Relaxed surfaces of LaNi2As2 (P4/nmm)

Miller indices refer to the conventional cell with roughly a = 4.2 Å, c = 9.4 Å. A slab's termination, or an adsorbate's site, needn't be the most stable one. Unless it was free, the lattice is the bulk crystal's, which may come from another functional.

A (100) slab with H added as an adsorbate (As16HLa8Ni16), relaxed in RPBE with the first 20 atoms held:
41
Lattice="8.6073 0 0 0 9.5808 0 0 0 22.0954" pbc="T T F"
As 1.076 4.73 6.275
As 5.38 4.73 6.275
As 3.228 8.376 6.535
As 7.531 8.376 6.535
Ni 3.228 5.848 6.618
Ni 7.531 5.848 6.618
La 3.228 2.405 6.711
La 7.531 2.405 6.711
Ni 1.076 9.433 6.982
Ni 5.38 9.433 6.982
Ni 3.228 0.025 8.637
Ni 7.531 0.025 8.637
Ni 1.076 3.732 8.607
Ni 5.38 3.732 8.607
La 1.076 7.105 8.632
La 5.38 7.105 8.632
As 3.228 4.784 8.728
As 7.531 4.784 8.728
As 1.076 1.289 8.846
As 5.38 1.289 8.846
As 3.228 8.318 10.735
As 7.531 8.291 10.762
La 7.531 2.476 10.948
As 1.076 4.807 10.868
As 5.379 4.807 10.868
La 3.228 2.437 10.97
Ni 7.531 5.846 10.979
Ni 3.228 5.855 10.978
Ni 1.092 9.561 10.951
Ni 5.363 9.561 10.951
Ni 7.531 0.18 12.595
Ni 3.228 9.565 12.785
La 1.152 7.189 12.934
La 5.304 7.189 12.934
As 1.094 1.225 13.022
As 5.362 1.225 13.022
Ni 1.065 3.722 12.96
Ni 5.391 3.722 12.96
As 3.228 4.797 13.287
As 7.531 4.849 13.306
H 3.228 8.268 13.778
